Relaxed structures from a DFT study of the ligand transfer F* + BCl3 → Cl* + BFCl2, which hands Cl to a top Zr atom (originally bonded to 5 F and 3 O) on fluorinated monoclinic ZrO2(-111), with 18.0 F per nm²

They can include metastable forms and reference structures, such as a clean host or a free molecule. Learned potentials proposed many of the starting structures, and made any amorphous part.

A slab (BCl3F48O48Zr36), relaxed in r2SCAN+rVV10 with the first 48 atoms held:
136
Lattice="11.9703 0 0 -4.9808 11.1149 0 0 0 27.5" pbc="T T F"
F 9.416 1.998 6.005
F 3.769 5.708 6.004
F -1.879 9.416 6
F 6.556 1.361 6.582
F 0.907 5.067 6.582
F 7.224 8.771 6.582
F 2.499 2.951 6.812
F 8.819 6.657 6.812
F 3.168 10.36 6.813
F -0.054 2.424 6.918
F 6.268 6.127 6.92
F 0.618 9.832 6.919
F 1.662 0.015 7.116
F 7.983 3.722 7.116
F 2.332 7.427 7.116
F 10.669 0.321 7.457
F 5.018 4.027 7.456
F -0.633 7.733 7.457
Zr 9.733 2.516 7.792
Zr 4.082 6.221 7.793
Zr -1.568 9.925 7.79
O 4.276 0.652 7.855
O -1.375 4.358 7.854
O 4.945 8.062 7.856
Zr 6.382 0.217 8.083
Zr 0.73 3.923 8.081
Zr 7.05 7.628 8.082
Zr 3.832 2.529 8.253
Zr -1.818 6.235 8.253
Zr 4.502 9.94 8.254
F 8.421 0.907 8.529
F 2.77 4.612 8.528
F -2.88 8.319 8.529
Zr 0.496 0.382 8.725
Zr 6.815 4.087 8.724
Zr 1.165 7.793 8.724
F 1.828 2.098 8.913
F 8.149 5.802 8.914
F 2.499 9.507 8.915
O 5.924 2.207 8.965
O 0.273 5.912 8.964
O 6.593 9.617 8.966
O -0.662 2.122 9.224
O 5.658 5.827 9.225
O 0.008 9.533 9.225
O 8.57 3.279 9.473
O 2.92 6.984 9.473
O -2.73 10.69 9.473
O 3.851 2.964 10.198
O -1.798 6.671 10.198
O 4.522 10.373 10.202
O 6.659 0.244 10.519
O 1.004 3.946 10.512
O 7.325 7.652 10.513
O 0.223 0.289 10.841
O 6.544 3.991 10.84
O 0.893 7.699 10.839
Zr 5.554 2.021 11.127
Zr -0.092 5.725 11.125
Zr 6.228 9.429 11.129
O 4.252 0.462 11.31
Zr -0.285 2.362 11.338
O -1.401 4.167 11.307
Zr 6.035 6.067 11.335
O 4.922 7.871 11.313
Zr 0.387 9.772 11.339
Zr 8.609 3.542 11.541
Zr 2.955 7.245 11.544
Zr -2.694 10.952 11.545
O 9.72 1.736 11.566
O 4.069 5.441 11.56
O -1.578 9.147 11.566
Zr 2.768 3.884 11.75
Zr -2.879 7.589 11.748
Zr 8.423 0.173 11.755
O 1.779 1.909 12.034
O 8.098 5.614 12.029
O 2.45 9.313 12.034
O 7.322 1.958 12.381
O 1.668 5.663 12.367
O -3.978 9.368 12.368
O 4.476 2.941 12.68
O -1.174 6.635 12.682
O 5.147 10.339 12.695
O -0.25 2.634 13.404
O 6.059 6.314 13.404
O 0.422 10.035 13.404
O 2.665 0.087 13.659
O 8.978 3.79 13.658
O 3.334 7.488 13.659
F 0.179 0.11 13.948
O 2.398 3.696 13.903
O -3.25 7.395 13.897
O 3.071 11.093 13.9
F 6.498 3.804 13.97
F 0.846 7.506 13.969
Zr 1.509 1.822 14.144
Zr 7.827 5.528 14.14
Zr 2.181 9.224 14.148
F 5.54 1.287 14.342
F 6.227 8.671 14.347
F -0.101 4.983 14.362
Zr 4.491 3.366 14.629
Zr -1.159 7.065 14.628
Zr 5.176 10.768 14.64
Zr 7.601 1.977 14.75
Zr 1.943 5.68 14.801
Zr -3.696 9.384 14.795
O 9.7 1.537 14.967
O 4.047 5.246 15.024
O -1.589 8.949 14.995
Zr -1.417 3.382 15.105
Zr 4.906 7.087 15.102
Zr -0.738 10.796 15.104
F 3.293 1.879 15.433
F -2.358 5.573 15.43
F 3.978 9.276 15.425
F 0.329 2.157 15.757
F 6.664 5.884 15.757
F 0.999 9.57 15.753
F 8.408 3.42 15.976
F 2.739 7.168 15.975
F 6.592 10.316 16.026
F -2.87 10.855 15.98
F 5.827 2.951 16.065
F 0.184 6.647 16.069
F 7.367 0.81 16.241
F 1.771 4.521 16.293
F 8.135 8.209 16.282
F 4.589 0.207 16.885
F -1.077 3.903 16.885
F 5.235 7.607 16.887
Cl 9.77 0.378 18.129
Cl 2.492 9.597 18.585
B 8.129 0.084 18.702
Cl 7.238 1.371 19.439

A slab (BCl3F48O48Zr36), relaxed in r2SCAN+rVV10 with the first 48 atoms held:
136
Lattice="11.9703 0 0 -4.9808 11.1149 0 0 0 27.5" pbc="T T F"
F 9.416 1.998 6.005
F 3.769 5.708 6.004
F -1.879 9.416 6
F 6.556 1.361 6.582
F 0.907 5.067 6.582
F 7.224 8.771 6.582
F 2.499 2.951 6.812
F 8.819 6.657 6.812
F 3.168 10.36 6.813
F -0.054 2.424 6.918
F 6.268 6.127 6.92
F 0.618 9.832 6.919
F 1.662 0.015 7.116
F 7.983 3.722 7.116
F 2.332 7.427 7.116
F 10.669 0.321 7.457
F 5.018 4.027 7.456
F -0.633 7.733 7.457
Zr 9.733 2.516 7.792
Zr 4.082 6.221 7.793
Zr -1.568 9.925 7.79
O 4.276 0.652 7.855
O -1.375 4.358 7.854
O 4.945 8.062 7.856
Zr 6.382 0.217 8.083
Zr 0.73 3.923 8.081
Zr 7.05 7.628 8.082
Zr 3.832 2.529 8.253
Zr -1.818 6.235 8.253
Zr 4.502 9.94 8.254
F 8.421 0.907 8.529
F 2.77 4.612 8.528
F -2.88 8.319 8.529
Zr 0.496 0.382 8.725
Zr 6.815 4.087 8.724
Zr 1.165 7.793 8.724
F 1.828 2.098 8.913
F 8.149 5.802 8.914
F 2.499 9.507 8.915
O 5.924 2.207 8.965
O 0.273 5.912 8.964
O 6.593 9.617 8.966
O -0.662 2.122 9.224
O 5.658 5.827 9.225
O 0.008 9.533 9.225
O 8.57 3.279 9.473
O 2.92 6.984 9.473
O -2.73 10.69 9.473
O 3.852 2.966 10.197
O -1.799 6.669 10.203
O 4.521 10.374 10.199
O 6.656 0.241 10.511
O 1.005 3.949 10.512
O 7.327 7.651 10.518
O 0.224 0.287 10.84
O 6.544 3.994 10.839
O 0.893 7.698 10.84
Zr 5.558 2.019 11.125
Zr -0.093 5.725 11.129
Zr 6.226 9.43 11.127
O 4.251 0.461 11.306
Zr -0.284 2.362 11.335
O -1.398 4.167 11.314
Zr 6.037 6.066 11.34
O 4.921 7.871 11.313
Zr 0.385 9.772 11.337
Zr 8.606 3.54 11.544
Zr 2.957 7.245 11.544
Zr -2.692 10.951 11.542
O 9.72 1.737 11.561
O 4.071 5.441 11.565
O -1.581 9.145 11.564
Zr 8.419 0.18 11.748
Zr 2.771 3.882 11.747
Zr -2.88 7.585 11.757
O 1.777 1.909 12.029
O 8.1 5.61 12.037
O 2.45 9.318 12.032
O 7.318 1.958 12.366
O 1.671 5.663 12.369
O -3.979 9.366 12.375
O 4.477 2.931 12.681
O -1.174 6.638 12.696
O 5.146 10.349 12.681
O -0.259 2.61 13.404
O 6.07 6.324 13.407
O 0.417 10.038 13.401
O 2.668 0.093 13.654
O 8.984 3.782 13.657
O 3.331 7.491 13.661
O 2.401 3.689 13.897
O -3.251 7.389 13.909
O 3.068 11.106 13.901
F 0.181 0.096 13.972
F 6.497 3.8 13.971
F 0.847 7.517 13.959
Zr 1.51 1.819 14.142
Zr 2.179 9.231 14.14
Zr 7.83 5.518 14.151
F -0.092 4.97 14.349
F 6.211 8.691 14.347
F 5.551 1.275 14.358
Zr 4.492 3.359 14.626
Zr -1.15 7.066 14.64
Zr 5.16 10.776 14.627
Zr 7.594 1.974 14.802
Zr 1.956 5.676 14.789
Zr -3.709 9.381 14.781
O 9.698 1.54 15.022
O 4.062 5.242 15
O -1.604 8.949 14.98
Zr -1.413 3.381 15.096
Zr 4.909 7.089 15.107
Zr -0.747 10.792 15.101
F 3.296 1.872 15.433
F -2.34 5.568 15.426
F 3.962 9.288 15.43
F 0.346 2.178 15.757
F 6.663 5.879 15.763
F 1.004 9.578 15.75
F 8.388 3.464 15.971
F 0.261 6.612 16.038
F 2.774 7.146 15.983
F -2.901 10.85 15.971
F 5.836 2.935 16.066
F 6.496 10.358 16.066
F 7.427 0.814 16.294
F 1.807 4.507 16.281
F 8.047 8.231 16.272
F 4.565 0.191 16.886
F -1.088 3.893 16.885
F 5.246 7.616 16.887
Cl -1.699 7.695 18.135
B -0.098 7.306 18.759
Cl 1.107 8.552 18.827
Cl 0.234 5.705 19.32

A slab (BCl3F48O48Zr36), relaxed in r2SCAN+rVV10 with the first 48 atoms held:
136
Lattice="11.9703 0 0 -4.9808 11.1149 0 0 0 27.5" pbc="T T F"
F 9.416 1.998 6.005
F 3.769 5.708 6.004
F -1.879 9.416 6
F 6.556 1.361 6.582
F 0.907 5.067 6.582
F 7.224 8.771 6.582
F 2.499 2.951 6.812
F 8.819 6.657 6.812
F 3.168 10.36 6.813
F -0.054 2.424 6.918
F 6.268 6.127 6.92
F 0.618 9.832 6.919
F 1.662 0.015 7.116
F 7.983 3.722 7.116
F 2.332 7.427 7.116
F 10.669 0.321 7.457
F 5.018 4.027 7.456
F -0.633 7.733 7.457
Zr 9.733 2.516 7.792
Zr 4.082 6.221 7.793
Zr -1.568 9.925 7.79
O 4.276 0.652 7.855
O -1.375 4.358 7.854
O 4.945 8.062 7.856
Zr 6.382 0.217 8.083
Zr 0.73 3.923 8.081
Zr 7.05 7.628 8.082
Zr 3.832 2.529 8.253
Zr -1.818 6.235 8.253
Zr 4.502 9.94 8.254
F 8.421 0.907 8.529
F 2.77 4.612 8.528
F -2.88 8.319 8.529
Zr 0.496 0.382 8.725
Zr 6.815 4.087 8.724
Zr 1.165 7.793 8.724
F 1.828 2.098 8.913
F 8.149 5.802 8.914
F 2.499 9.507 8.915
O 5.924 2.207 8.965
O 0.273 5.912 8.964
O 6.593 9.617 8.966
O -0.662 2.122 9.224
O 5.658 5.827 9.225
O 0.008 9.533 9.225
O 8.57 3.279 9.473
O 2.92 6.984 9.473
O -2.73 10.69 9.473
O 3.851 2.965 10.198
O -1.799 6.669 10.201
O 4.521 10.374 10.199
O 6.656 0.241 10.512
O 1.004 3.947 10.512
O 7.327 7.651 10.516
O 0.224 0.287 10.84
O 6.544 3.994 10.839
O 0.893 7.699 10.84
Zr 5.558 2.019 11.125
Zr -0.092 5.725 11.127
Zr 6.226 9.43 11.127
O 4.252 0.461 11.307
Zr -0.285 2.361 11.335
O -1.398 4.167 11.316
Zr 6.037 6.066 11.339
O 4.922 7.871 11.311
Zr 0.385 9.772 11.337
Zr 8.606 3.54 11.544
Zr 2.957 7.246 11.545
Zr -2.693 10.951 11.543
O 9.719 1.737 11.561
O 4.071 5.441 11.566
O -1.58 9.146 11.565
Zr 8.418 0.179 11.75
Zr 2.77 3.882 11.749
Zr -2.881 7.587 11.753
O 1.776 1.909 12.031
O 8.1 5.61 12.037
O 2.448 9.319 12.035
O 7.319 1.958 12.368
O 1.671 5.663 12.367
O -3.98 9.367 12.372
O 4.477 2.932 12.682
O -1.173 6.641 12.689
O 5.146 10.35 12.681
O -0.262 2.602 13.406
O 6.068 6.322 13.407
O 0.417 10.034 13.405
O 2.673 0.097 13.652
O 8.987 3.784 13.659
O 3.338 7.497 13.657
O 2.399 3.687 13.9
O -3.251 7.391 13.905
O 3.069 11.105 13.905
F 0.182 0.092 13.974
F 6.5 3.799 13.972
F 0.85 7.514 13.962
Zr 1.51 1.815 14.145
Zr 2.181 9.228 14.147
Zr 7.83 5.519 14.151
F -0.096 4.964 14.332
F 6.21 8.688 14.345
F 5.552 1.277 14.36
Zr 4.492 3.361 14.627
Zr -1.149 7.071 14.63
Zr 5.161 10.774 14.626
Zr 7.594 1.973 14.804
Zr 1.943 5.669 14.801
Zr -3.713 9.374 14.792
O 9.698 1.539 15.027
O 4.053 5.242 15.006
O -1.606 8.951 14.989
Zr -1.412 3.38 15.094
Zr 4.905 7.086 15.102
Zr -0.748 10.792 15.094
F 3.299 1.872 15.435
F -2.339 5.576 15.422
F 3.966 9.287 15.433
F 0.342 2.175 15.759
F 6.655 5.868 15.759
F 1.004 9.574 15.757
F 8.396 3.463 15.975
F 0.239 6.592 16.033
F 2.756 7.156 15.972
F -2.91 10.857 15.966
F 5.835 2.939 16.068
F 6.496 10.347 16.067
F 7.419 0.817 16.296
F 1.799 4.499 16.289
F 8.047 8.216 16.272
F 4.549 0.171 16.89
F -1.068 3.928 16.874
F 5.233 7.601 16.888
Cl -1.415 7.975 18.237
Cl 8.566 5.735 18.564
B -1.824 6.386 18.865
Cl -0.653 5.514 19.793

A slab (ClF47O48Zr36), relaxed in r2SCAN+rVV10 with the first 48 atoms held:
132
Lattice="11.9703 0 0 -4.9808 11.1149 0 0 0 27.5" pbc="T T F"
F 9.416 1.998 6.005
F 3.769 5.708 6.004
F -1.879 9.416 6
F 6.556 1.361 6.582
F 0.907 5.067 6.582
F 7.224 8.771 6.582
F 2.499 2.951 6.812
F 8.819 6.657 6.812
F 3.168 10.36 6.813
F -0.054 2.424 6.918
F 6.268 6.127 6.92
F 0.618 9.832 6.919
F 1.662 0.015 7.116
F 7.983 3.722 7.116
F 2.332 7.427 7.116
F 10.669 0.321 7.457
F 5.018 4.027 7.456
F -0.633 7.733 7.457
Zr 9.733 2.516 7.792
Zr 4.082 6.221 7.793
Zr -1.568 9.925 7.79
O 4.276 0.652 7.855
O -1.375 4.358 7.854
O 4.945 8.062 7.856
Zr 6.382 0.217 8.083
Zr 0.73 3.923 8.081
Zr 7.05 7.628 8.082
Zr 3.832 2.529 8.253
Zr -1.818 6.235 8.253
Zr 4.502 9.94 8.254
F 8.421 0.907 8.529
F 2.77 4.612 8.528
F -2.88 8.319 8.529
Zr 0.496 0.382 8.725
Zr 6.815 4.087 8.724
Zr 1.165 7.793 8.724
F 1.828 2.098 8.913
F 8.149 5.802 8.914
F 2.499 9.507 8.915
O 5.924 2.207 8.965
O 0.273 5.912 8.964
O 6.593 9.617 8.966
O -0.662 2.122 9.224
O 5.658 5.827 9.225
O 0.008 9.533 9.225
O 8.57 3.279 9.473
O 2.92 6.984 9.473
O -2.73 10.69 9.473
O 3.851 2.966 10.197
O -1.8 6.671 10.2
O 4.521 10.373 10.2
O 6.656 0.242 10.514
O 1.006 3.947 10.511
O 7.327 7.649 10.518
O 0.224 0.287 10.841
O 6.544 3.993 10.84
O 0.894 7.7 10.839
Zr 5.556 2.02 11.124
Zr -0.092 5.725 11.123
Zr 6.227 9.43 11.129
O 4.251 0.46 11.307
Zr -0.288 2.363 11.339
O -1.397 4.166 11.302
Zr 6.039 6.066 11.343
O 4.923 7.871 11.313
Zr 0.385 9.771 11.338
Zr 8.608 3.543 11.543
Zr 2.957 7.248 11.543
Zr -2.693 10.948 11.543
O 9.718 1.736 11.561
O 4.072 5.442 11.569
O -1.58 9.143 11.568
Zr 8.42 0.177 11.749
Zr 2.768 3.885 11.745
Zr -2.883 7.582 11.756
O 1.774 1.911 12.031
O 8.101 5.608 12.042
O 2.45 9.319 12.035
O 7.318 1.959 12.371
O 1.669 5.665 12.366
O -3.98 9.365 12.374
O 4.468 2.93 12.677
O -1.17 6.633 12.684
O 5.148 10.35 12.686
O -0.268 2.615 13.411
O 6.077 6.328 13.41
O 0.418 10.03 13.406
O 9.011 3.784 13.647
O 2.669 0.086 13.652
O 3.339 7.496 13.655
O 2.397 3.698 13.9
F 6.489 3.808 13.949
O -3.248 7.389 13.913
O 3.071 11.107 13.903
F 0.182 0.1 13.973
F 0.852 7.513 13.96
Zr 1.512 1.82 14.136
Zr 2.184 9.23 14.148
Zr 7.835 5.506 14.162
F 5.545 1.279 14.344
F -0.087 4.971 14.38
F 6.224 8.695 14.355
Zr 4.483 3.371 14.619
Zr -1.149 7.076 14.623
Zr 5.163 10.793 14.628
Zr 7.579 1.981 14.78
Zr 1.954 5.689 14.794
Zr -3.705 9.382 14.796
O 9.685 1.561 15.031
O 4.055 5.255 15.003
O -1.6 8.953 15.011
Zr -1.419 3.387 15.123
Zr 4.914 7.097 15.099
Zr -0.745 10.798 15.098
F 3.295 1.877 15.424
F -2.327 5.572 15.421
F 3.977 9.295 15.424
F 0.353 2.192 15.747
F 6.663 5.893 15.764
F 1.014 9.594 15.758
F 8.311 3.535 15.907
F 2.746 7.181 15.964
F -2.91 10.871 15.966
F 5.815 2.941 16.055
F 0.197 6.662 16.061
F 6.494 10.36 16.068
F 7.413 0.839 16.284
F 1.81 4.54 16.296
F 8.092 8.237 16.296
F 4.557 0.196 16.885
F 5.228 7.609 16.887
Cl -1.154 3.841 17.426
